Relaxed structures: P63/mmc Tl(0001) on Fd-3m Ti2C(111)

3 cells of Tl(0001) on 1 of Ti2C(111), with [01-10] along [10-1]; the film is strained by +0.5% and +0.5% in the plane and −0.2% along its normal. The learned potential PET-MAD placed the film on the substrate, for up to three pairs of terminations. DFT then relaxed up to 6 Å on each side of the interface, with the rest of the substrate held and the rest of the film rigid, and the same atoms of each slab alone.

The interface (C12Ti24Tl15), relaxed in r2SCAN+rVV10:
51
Lattice="6.0895 0 0 -3.0448 5.2736 0 0 0 40.32" pbc="T T F"
C 0 3.521 6.755
Ti -1.421 2.699 7.832
Ti 1.416 2.699 7.834
Ti -0.003 5.16 7.834
Ti 6.083 0.003 7.946
C -0.002 1.763 9.064
C -1.523 4.394 9.063
C 1.517 4.396 9.066
Ti 1.456 0.844 10.265
Ti 4.628 0.845 10.268
Ti -0.003 3.519 10.252
Ti 3.042 3.595 10.265
C 0 0 11.521
Ti 0 1.675 12.778
Ti 3.045 1.758 12.837
Ti -1.595 4.436 12.778
Ti 1.595 4.436 12.778
C 1.522 0.879 13.991
C 4.567 0.879 13.991
C 3.045 3.516 13.991
Ti 0 0 15.146
Ti 3.045 0.083 15.205
Ti 1.595 2.595 15.205
Ti 4.495 2.595 15.205
C 3.046 1.758 16.471
Ti 1.6 0.911 17.738
Ti 4.492 0.912 17.739
Ti 3.045 3.425 17.752
Ti 0.003 3.496 17.801
C 1.517 2.624 18.968
C 4.572 2.625 18.968
C 0.005 5.253 18.951
Ti 0 1.701 20.068
Ti 3.043 1.75 20.06
Ti -1.426 4.332 20.146
Ti 1.446 4.337 20.151
Tl 0.131 2.917 22.602
Tl 3.126 4.625 22.565
Tl 3.216 0.867 22.693
Tl 1.095 1.093 25.193
Tl 4.187 2.88 25.174
Tl 1.181 4.562 25.277
Tl 5.242 1.153 28.089
Tl 2.197 2.91 28.089
Tl -0.847 4.668 28.089
Tl 3.212 1.148 30.832
Tl 0.167 2.906 30.832
Tl 3.212 4.664 30.832
Tl 5.241 1.149 33.63
Tl 2.196 2.907 33.63
Tl -0.849 4.665 33.63

The strained slab of P63/mmc Tl(0001) alone (Tl15), relaxed in r2SCAN+rVV10:
15
Lattice="6.0895 0 0 -3.0448 5.2736 0 0 0 25.6" pbc="T T F"
Tl 3.204 1.135 7.239
Tl 0.16 2.893 7.232
Tl 3.202 4.651 7.233
Tl 1.151 1.136 10.008
Tl 4.199 2.896 10.008
Tl 1.154 4.651 10.01
Tl 5.209 1.105 12.795
Tl 2.164 2.863 12.795
Tl -0.881 4.621 12.795
Tl 3.178 1.101 15.538
Tl 0.134 2.859 15.538
Tl 3.178 4.617 15.538
Tl 5.207 1.102 18.335
Tl 2.162 2.86 18.335
Tl -0.882 4.618 18.335

The interface (C12Ti24Tl15), relaxed in r2SCAN+rVV10:
51
Lattice="6.0895 0 0 -3.0448 5.2736 0 0 0 40.32" pbc="T T F"
Ti 1.581 0.913 7.229
Ti 4.503 0.916 7.23
Ti 3.043 3.446 7.23
Ti -0.007 3.515 7.265
C -1.523 2.637 8.39
C 1.517 2.638 8.387
C -0.001 5.273 8.387
Ti -0.001 1.838 9.6
Ti 3.041 1.761 9.568
Ti -1.458 4.359 9.602
Ti 1.454 4.357 9.599
C 0 3.516 10.86
Ti -1.45 2.679 12.113
Ti 1.45 2.679 12.113
Ti 0 5.19 12.113
Ti 0 0 12.172
C 0 1.758 13.327
C -1.522 4.395 13.327
C 1.522 4.395 13.327
Ti 1.45 0.837 14.54
Ti 4.639 0.837 14.54
Ti 0 3.516 14.481
Ti 3.045 3.599 14.54
C 0 0.001 15.805
Ti 0.002 1.682 17.064
Ti 3.041 1.765 17.105
Ti -1.593 4.434 17.069
Ti 1.586 4.445 17.066
C 1.529 0.876 18.281
C 4.57 0.9 18.282
C 3.027 3.52 18.284
Ti -0.002 0.009 19.39
Ti 3.068 0.112 19.488
Ti 1.595 2.569 19.487
Ti 4.458 2.619 19.489
C 3.044 1.765 20.65
Tl 1.862 3.846 22.048
Tl -1.241 5.049 22.05
Tl -0.706 1.756 22.058
Tl 2.933 1.777 24.492
Tl -0.141 3.567 24.813
Tl 5.96 0.034 24.867
Tl 1.859 0.112 27.606
Tl 4.904 1.87 27.606
Tl 1.859 3.628 27.606
Tl 5.918 0.108 30.349
Tl 2.873 1.866 30.349
Tl -0.171 3.623 30.349
Tl 1.858 0.109 33.147
Tl 4.902 1.867 33.147
Tl 1.858 3.624 33.147
